Relaxed structures: MoBr6

Hydrostatic pressure was applied to MoBr6. The atoms and the lattice relaxed at each pressure.

MoBr6 (P-31m), relaxed in r2SCAN+D3(BJ) (our DFT code):
{"group": "P-31m", "cell": {"a": 6.352, "c": 5.798}, "sites": [["Br", "6k", 0, 0.3167, 0.2452], ["Mo", "1a", 0, 0, 0]]}

MoBr6 (P-31m), relaxed in rVV10 (our DFT code):
{"group": "P-31m", "cell": {"a": 6.347, "c": 5.791}, "sites": [["Br", "6k", 0, 0.322, 0.2491], ["Mo", "1a", 0, 0, 0]]}

MoBr6 (P-31m), relaxed in LDA (Quantum ESPRESSO):
{"group": "P-31m", "cell": {"a": 6.133, "c": 5.548}, "sites": [["Br", "6k", 0, 0.325, 0.2538], ["Mo", "1a", 0, 0, 0]]}

MoBr6 (P-31m), relaxed in HSE06+D3(BJ) (VASP):
{"group": "P-31m", "cell": {"a": 6.254, "c": 5.696}, "sites": [["Br", "6k", 0, 0.3182, 0.247], ["Mo", "1a", 0, 0, 0]]}

MoBr6 (P-31m), at 1.5 GPa, relaxed in r2SCAN+D3(BJ) (our DFT code):
{"group": "P-31m", "cell": {"a": 6.194, "c": 5.674}, "sites": [["Br", "6k", 0, 0.3237, 0.2495], ["Mo", "1a", 0, 0, 0]]}

MoBr6 (P-31m), at 1.5 GPa, relaxed in rVV10 (our DFT code):
{"group": "P-31m", "cell": {"a": 6.218, "c": 5.692}, "sites": [["Br", "6k", 0, 0.3276, 0.2523], ["Mo", "1a", 0, 0, 0]]}

MoBr6 (P-31m), at 1.5 GPa, relaxed in HSE06+D3(BJ) (VASP):
{"group": "P-31m", "cell": {"a": 6.105, "c": 5.588}, "sites": [["Br", "6k", 0, 0.3249, 0.2508], ["Mo", "1a", 0, 0, 0]]}

MoBr6 (P-31m), at 1.5 GPa, relaxed in LDA (CP2K):
{"group": "P-31m", "cell": {"a": 6.044, "c": 5.493}, "sites": [["Br", "6k", 0, 0.3311, 0.2556], ["Mo", "1a", 0, 0, 0]]}

MoBr6 (P-31m), at 3 GPa, relaxed in r2SCAN+D3(BJ) (our DFT code):
{"group": "P-31m", "cell": {"a": 6.094, "c": 5.594}, "sites": [["Br", "6k", 0, 0.3281, 0.2521], ["Mo", "1a", 0, 0, 0]]}

MoBr6 (P-31m), at 3 GPa, relaxed in rVV10 (our DFT code):
{"group": "P-31m", "cell": {"a": 6.128, "c": 5.618}, "sites": [["Br", "6k", 0, 0.3315, 0.2544], ["Mo", "1a", 0, 0, 0]]}

MoBr6 (P-31m), at 3 GPa, relaxed in HSE06+D3(BJ) (VASP):
{"group": "P-31m", "cell": {"a": 6.009, "c": 5.512}, "sites": [["Br", "6k", 0, 0.3291, 0.2533], ["Mo", "1a", 0, 0, 0]]}

MoBr6 (P-31m), at 3 GPa, relaxed in LDA (CP2K):
{"group": "P-31m", "cell": {"a": 5.966, "c": 5.442}, "sites": [["Br", "6k", 0, 0.3345, 0.2569], ["Mo", "1a", 0, 0, 0]]}

MoBr6 (P-31m), at 4.5 GPa, relaxed in r2SCAN+D3(BJ) (our DFT code):
{"group": "P-31m", "cell": {"a": 6.018, "c": 5.532}, "sites": [["Br", "6k", 0, 0.3313, 0.254], ["Mo", "1a", 0, 0, 0]]}

MoBr6 (P-31m), at 4.5 GPa, relaxed in rVV10 (our DFT code):
{"group": "P-31m", "cell": {"a": 6.058, "c": 5.559}, "sites": [["Br", "6k", 0, 0.3344, 0.256], ["Mo", "1a", 0, 0, 0]]}

MoBr6 (P-31m), at 4.5 GPa, relaxed in LDA (Quantum ESPRESSO):
{"group": "P-31m", "cell": {"a": 5.881, "c": 5.381}, "sites": [["Br", "6k", 0, 0.3364, 0.2585], ["Mo", "1a", 0, 0, 0]]}

MoBr6 (P-31m), at 4.5 GPa, relaxed in HSE06+D3(BJ) (VASP):
{"group": "P-31m", "cell": {"a": 5.934, "c": 5.459}, "sites": [["Br", "6k", 0, 0.3322, 0.2551], ["Mo", "1a", 0, 0, 0]]}
